Relaxed point defects in LaTa3O9 (Pnma)

Each is one defect in a periodic cell, named by the atoms that it adds and removes. Nearby atoms may have rearranged, and its site needn't be the most stable one. Unless it was free, the lattice is the bulk crystal's, which may come from another functional.

One O vacancy (La8O71Ta24, charge +2), loosely relaxed in r2SCAN:
103
Lattice="6.589 -7.6841 0 -6.589 -7.6841 0 0 0 -12.5274" pbc="T T T"
Ta 0.024 -11.524 -12.487
Ta 0.009 -7.661 -12.474
Ta 0.02 -3.833 -12.492
O -0.399 -13.456 -12.26
La -2.975 -5.73 -12.289
La 3.667 -5.729 -12.279
O -0.433 -5.762 -12.209
O 1.898 -11.744 -11.992
O -4.682 -7.473 -12.012
O 1.913 -7.444 -12.014
O 1.885 -4.103 -11.953
O -0.085 -0.261 -10.586
O -0.135 -11.271 -10.532
O -2.679 -7.566 -10.478
O -0.138 -3.577 -10.531
O -2.67 -11.702 -10.424
O -2.639 -4.124 -10.415
O -4.497 -9.619 -10.268
O 2.153 -9.648 -10.317
O -0.003 -7.847 -10.321
O 3.919 -7.549 -10.301
O -4.649 -5.791 -9.984
Ta -4.698 -7.721 -9.858
Ta 2.001 -7.739 -9.893
Ta 1.894 -11.544 -9.799
O 1.9 -5.791 -9.832
Ta 1.87 -3.849 -9.766
Ta -1.54 -7.704 -8.967
Ta 5.379 -7.698 -8.988
Ta -1.396 -11.502 -8.945
Ta -1.39 -3.853 -8.94
O -1.292 -13.433 -8.812
O -1.124 -5.831 -8.761
O -1.351 -1.907 -8.593
O -1.118 -9.558 -8.508
O 0.641 -11.701 -8.31
O -5.932 -7.569 -8.314
O 0.615 -3.885 -8.276
O 3.155 -11.303 -8.234
O -3.42 -11.224 -8.214
O -3.453 -7.936 -8.239
O 2.257 -7.977 -8.041
O 4.992 -7.503 -6.959
O -1.422 -11.729 -6.776
O -1.379 -7.495 -6.844
O -1.441 -4.017 -6.786
La 0.266 -13.439 -6.452
O -3.728 -5.768 -6.516
O 2.811 -5.739 -6.497
Ta 3.243 -11.517 -6.272
Ta 3.16 -7.68 -6.275
Ta 3.275 -3.839 -6.264
Ta -3.286 -7.679 -6.242
La 0.203 -5.651 -6.207
O -2.875 -9.59 -5.993
O 3.625 -9.587 -6.046
La -0.39 -1.908 -5.857
La -0.377 -9.619 -5.824
O 1.398 -11.317 -5.7
O -5.154 -7.92 -5.728
O 1.429 -3.567 -5.671
O 1.312 -7.848 -5.633
O -3.105 -11.735 -4.28
O 5.983 -7.649 -4.269
O 3.428 -7.462 -4.333
O -3.106 -7.432 -4.298
O -3.1 -4.06 -4.31
O -0.572 -11.513 -4.182
O -0.565 -3.901 -4.223
O -0.601 -7.635 -4.143
O 1.33 -13.44 -3.961
O 1.349 -5.74 -3.896
O 1.259 -9.597 -3.685
O 1.204 -1.903 -3.686
Ta -5.124 -7.657 -3.565
Ta 1.463 -11.537 -3.529
Ta 1.435 -7.656 -3.509
Ta 1.487 -3.825 -3.506
Ta 4.733 -7.65 -2.751
Ta -1.823 -11.54 -2.691
O 4.782 -9.598 -2.687
Ta -1.857 -7.656 -2.661
Ta -1.822 -3.863 -2.708
O -1.818 -9.595 -2.618
O -2.05 -5.755 -2.218
O 4.538 -5.764 -2.248
O 2.749 -11.344 -2.073
O -3.87 -7.874 -2.082
O 2.75 -7.872 -2.082
O 0.179 -15.109 -2
O 2.741 -3.629 -2.041
O 0.214 -11.751 -1.932
O 0.206 -7.436 -1.873
O 0.197 -4.08 -1.94
O -1.843 -11.308 -0.533
O -1.855 -7.909 -0.499
O 4.746 -7.921 -0.527
O -1.839 -3.59 -0.542
La 2.978 -9.615 -0.305
La -3.591 -9.625 -0.219
O 0.457 -1.922 -0.245
O 0.397 -9.583 -0.146
Ta -6.548 -7.682 -0.068

One O vacancy (La8O71Ta24), loosely relaxed in r2SCAN:
103
Lattice="6.589 -7.6841 0 -6.589 -7.6841 0 0 0 -12.5274" pbc="T T T"
Ta -0.065 -11.54 -12.501
Ta -0.012 -3.83 -12.526
O -0.456 -13.468 -12.26
La 3.546 -5.804 -12.277
La -3.014 -5.704 -12.326
O -0.48 -5.743 -12.205
Ta -0.265 -7.71 -12.139
O 1.839 -11.717 -12.003
O 1.863 -4.063 -11.994
O -4.695 -7.488 -11.926
O 1.724 -7.503 -11.894
O -1.852 -7.823 -10.852
O -0.149 -3.547 -10.561
O -0.2 -0.262 -10.557
O -2.68 -11.647 -10.467
O -0.15 -11.383 -10.523
O 3.881 -7.61 -10.5
O -2.69 -3.913 -10.486
O -4.485 -9.567 -10.264
O 1.955 -9.633 -10.188
O -4.434 -5.829 -10.022
O 1.999 -5.739 -9.958
Ta 1.871 -11.54 -9.821
Ta -4.849 -7.703 -9.778
Ta 1.892 -7.688 -9.847
Ta 1.867 -3.817 -9.825
Ta -1.428 -11.538 -8.969
Ta -1.166 -7.717 -9.026
Ta 5.087 -7.721 -8.957
Ta -1.434 -3.836 -8.986
O -1.374 -5.783 -8.927
O -1.42 -13.474 -8.827
O -1.141 -9.621 -8.554
O -1.226 -1.93 -8.515
O -3.372 -7.864 -8.428
O 0.63 -11.814 -8.338
O -6.034 -7.528 -8.321
O 0.649 -7.517 -8.322
O 0.602 -4.014 -8.344
O -3.459 -11.255 -8.241
O 3.136 -11.269 -8.243
O 3.147 -7.948 -8.21
O -1.425 -11.73 -6.804
O -1.404 -7.457 -6.791
O 5.15 -7.472 -6.783
O -1.436 -4.085 -6.818
O -3.755 -5.756 -6.564
La 0.276 -13.438 -6.458
La 0.313 -5.753 -6.458
O 2.862 -5.759 -6.518
Ta -3.289 -7.665 -6.375
Ta 3.278 -11.523 -6.279
Ta 3.282 -3.837 -6.285
Ta 3.266 -7.686 -6.217
O -2.905 -9.591 -6.092
O 3.71 -9.611 -6.005
La -0.342 -1.918 -5.971
La -0.352 -9.585 -5.903
O -5.165 -7.909 -5.787
O 1.416 -11.28 -5.723
O 1.407 -7.905 -5.72
O 1.416 -3.624 -5.73
O -3.125 -7.448 -4.383
O 3.459 -7.443 -4.265
O -3.132 -4.079 -4.309
O 3.469 -4.067 -4.315
O -0.582 -11.428 -4.189
O -0.573 -7.776 -4.174
O 6.007 -7.763 -4.21
O -0.596 -3.738 -4.209
O 1.27 -13.43 -3.994
O 1.274 -5.762 -3.963
O 1.363 -9.586 -3.663
O 1.317 -1.917 -3.731
Ta -5.119 -7.661 -3.613
Ta 1.437 -3.848 -3.558
Ta 1.447 -11.525 -3.546
Ta 1.377 -7.644 -3.416
Ta -1.868 -11.533 -2.714
Ta 4.749 -7.652 -2.717
Ta -1.846 -7.648 -2.698
Ta -1.856 -3.839 -2.721
O -1.945 -9.611 -2.603
O 4.63 -9.585 -2.61
O 4.558 -5.758 -2.264
O -2.055 -5.733 -2.307
O 2.704 -11.398 -2.058
O -3.907 -7.811 -2.124
O 2.686 -3.698 -2.081
O 0.186 -15.11 -1.967
O 2.704 -7.759 -1.983
O 0.163 -4.083 -1.962
O 0.182 -11.709 -1.931
O 0.128 -7.504 -1.866
O -1.973 -7.826 -0.673
O -1.919 -11.355 -0.554
O 4.734 -7.942 -0.532
O -1.877 -3.577 -0.55
La -3.595 -9.595 -0.286
La 2.885 -9.565 -0.289
O 0.445 -1.918 -0.261
O 0.189 -9.585 -0.015
Ta -6.581 -7.689 -0.022

One O vacancy (La8O71Ta24, charge +1, atomic moments summing to 0.7 μB), loosely relaxed in r2SCAN:
103
Lattice="6.589 -7.6841 0 -6.589 -7.6841 0 0 0 -12.5274" pbc="T T T"
Ta -0.054 -11.545 -12.506
Ta -0.007 -3.827 -12.524
O -0.449 -13.468 -12.256
Ta -0.191 -7.704 -12.317
La 3.56 -5.782 -12.293
La -2.999 -5.687 -12.32
O -0.459 -5.74 -12.209
O 1.843 -11.733 -11.996
O 1.868 -4.048 -11.993
O -4.685 -7.488 -11.917
O 1.769 -7.498 -11.924
O -1.606 -7.881 -10.812
O -0.148 -3.535 -10.563
O -2.682 -11.657 -10.465
O -0.157 -11.358 -10.53
O 3.908 -7.606 -10.49
O -2.696 -3.885 -10.493
O -0.191 -0.256 -10.547
O -4.468 -9.558 -10.249
O 1.927 -9.621 -10.204
O -4.414 -5.832 -10.011
O 1.987 -5.744 -9.981
Ta 1.975 -7.691 -9.861
Ta 1.866 -11.542 -9.821
Ta -4.868 -7.7 -9.789
Ta 1.868 -3.819 -9.826
Ta -1.43 -11.543 -8.969
Ta -1.437 -3.833 -8.992
Ta -1.302 -7.727 -8.926
Ta 5.112 -7.721 -8.933
O -1.426 -5.777 -8.927
O -1.42 -13.475 -8.812
O -1.154 -9.634 -8.512
O -1.223 -1.928 -8.503
O -3.35 -7.858 -8.425
O 0.571 -7.522 -8.448
O 0.595 -4.036 -8.351
O 0.625 -11.829 -8.346
O -6.024 -7.528 -8.307
O -3.463 -11.263 -8.242
O 3.128 -11.257 -8.247
O 3.14 -7.943 -8.214
O -1.432 -11.728 -6.795
O -1.422 -7.452 -6.764
O 5.143 -7.477 -6.78
O -1.443 -4.083 -6.819
O -3.767 -5.757 -6.565
O 2.857 -5.764 -6.516
La 0.313 -5.739 -6.461
La 0.26 -13.427 -6.442
Ta 3.27 -11.518 -6.285
Ta -3.319 -7.657 -6.322
Ta 3.276 -3.838 -6.286
Ta 3.262 -7.684 -6.211
O -2.927 -9.585 -6.092
O 3.701 -9.609 -6.005
La -0.351 -1.926 -5.962
La -0.362 -9.597 -5.875
O -5.184 -7.904 -5.769
O 1.392 -7.905 -5.752
O 1.412 -11.28 -5.72
O 1.41 -3.628 -5.728
O -3.128 -7.439 -4.372
O 3.434 -7.451 -4.261
O -3.134 -4.081 -4.312
O 3.467 -4.062 -4.315
O -0.583 -11.436 -4.189
O -0.571 -7.763 -4.152
O 5.987 -7.765 -4.2
O -0.598 -3.742 -4.212
O 1.27 -13.434 -3.991
O 1.272 -5.765 -3.964
O 1.354 -9.584 -3.667
O 1.313 -1.917 -3.729
Ta -5.152 -7.662 -3.595
Ta 1.437 -3.849 -3.557
Ta 1.449 -11.53 -3.547
Ta 1.396 -7.647 -3.441
Ta -1.866 -11.535 -2.715
Ta 4.737 -7.654 -2.705
Ta -1.871 -7.645 -2.703
Ta -1.854 -3.843 -2.726
O -1.94 -9.606 -2.602
O 4.621 -9.587 -2.598
O 4.55 -5.757 -2.261
O -2.055 -5.736 -2.298
O 2.704 -11.405 -2.057
O -3.919 -7.816 -2.121
O 2.69 -3.702 -2.078
O 0.176 -15.104 -1.963
O 2.693 -7.758 -1.987
O 0.163 -4.078 -1.963
O 0.182 -11.724 -1.936
O 0.127 -7.491 -1.848
O -1.98 -7.822 -0.662
O -1.908 -11.342 -0.553
O 4.736 -7.936 -0.527
O -1.874 -3.586 -0.55
La -3.605 -9.606 -0.307
La 2.91 -9.586 -0.301
O 0.445 -1.91 -0.263
O 0.251 -9.593 -0.065
Ta -6.578 -7.686 -0.021

One O vacancy (La8O71Ta24, charge -2), loosely relaxed in r2SCAN:
103
Lattice="6.589 -7.6841 0 -6.589 -7.6841 0 0 0 -12.5274" pbc="T T T"
Ta -0.048 -11.531 -12.503
Ta -0.02 -3.848 -12.51
O -0.447 -13.475 -12.269
La 3.56 -5.8 -12.25
La -3.014 -5.711 -12.347
O -0.51 -5.722 -12.178
Ta -0.262 -7.714 -12.094
O 1.851 -11.73 -12.016
O 1.864 -4.072 -12.006
O -4.696 -7.492 -11.946
O 1.72 -7.483 -11.911
O -1.892 -7.854 -10.854
O -0.134 -3.5 -10.555
O -0.204 -0.26 -10.562
O -2.678 -11.617 -10.47
O -0.164 -11.389 -10.522
O 3.868 -7.617 -10.509
O -2.666 -3.939 -10.508
O -4.472 -9.563 -10.299
O 2.005 -9.65 -10.171
O -4.428 -5.851 -10.039
O 2.022 -5.716 -9.95
Ta 1.841 -7.705 -9.858
Ta 1.892 -11.543 -9.826
Ta -4.845 -7.708 -9.783
Ta 1.871 -3.824 -9.824
Ta -1.155 -7.724 -9.059
Ta -1.414 -11.528 -8.973
Ta 5.069 -7.719 -8.966
Ta -1.434 -3.847 -8.987
O -1.341 -5.783 -8.926
O -1.415 -13.472 -8.846
O -1.156 -9.627 -8.499
O -1.243 -1.929 -8.519
O -3.377 -7.875 -8.429
O 0.635 -11.809 -8.338
O 3.149 -11.333 -8.253
O 0.649 -7.557 -8.309
O -6.036 -7.538 -8.323
O 0.605 -3.992 -8.334
O -3.455 -11.248 -8.238
O 3.138 -7.899 -8.214
O -1.422 -11.752 -6.798
O 5.154 -7.46 -6.783
O -1.406 -7.447 -6.792
O -1.427 -4.082 -6.812
La 0.292 -13.441 -6.474
O -3.747 -5.772 -6.53
La 0.321 -5.756 -6.473
O 2.843 -5.741 -6.519
Ta -3.286 -7.662 -6.381
Ta 3.282 -11.522 -6.276
Ta 3.285 -3.839 -6.287
Ta 3.272 -7.692 -6.226
O -2.879 -9.605 -6.067
O 3.704 -9.597 -6.037
La -0.346 -1.916 -5.975
La -0.351 -9.579 -5.92
O -5.167 -7.919 -5.786
O 1.412 -11.284 -5.722
O 1.407 -7.896 -5.711
O 1.416 -3.613 -5.728
O -3.131 -7.474 -4.376
O 3.453 -7.434 -4.257
O 3.46 -4.078 -4.307
O -3.133 -4.045 -4.298
O -0.59 -11.427 -4.195
O -0.579 -7.773 -4.177
O 6.004 -7.759 -4.216
O -0.596 -3.726 -4.207
O 1.275 -13.433 -3.985
O 1.261 -5.755 -3.972
O 1.357 -9.579 -3.66
O 1.311 -1.92 -3.724
Ta -5.119 -7.661 -3.611
Ta 1.431 -3.847 -3.552
Ta 1.446 -11.521 -3.546
Ta 1.372 -7.645 -3.42
Ta -1.87 -11.531 -2.712
Ta -1.844 -7.642 -2.691
Ta 4.738 -7.648 -2.719
Ta -1.861 -3.827 -2.716
O -1.948 -9.616 -2.601
O 4.609 -9.571 -2.625
O -2.078 -5.734 -2.328
O 4.556 -5.748 -2.243
O -3.908 -7.811 -2.114
O 2.682 -3.694 -2.076
O 0.185 -15.12 -1.973
O 2.694 -11.393 -2.045
O 2.696 -7.752 -1.977
O 0.16 -4.089 -1.957
O 0.178 -11.702 -1.945
O 0.128 -7.499 -1.867
O -1.963 -7.825 -0.671
O -1.881 -3.567 -0.56
O -1.912 -11.352 -0.55
O 4.728 -7.943 -0.528
La -3.591 -9.596 -0.272
La 2.879 -9.553 -0.278
O 0.448 -1.921 -0.268
O 0.218 -9.601 -0.002
Ta 0.007 -0.012 -0.024
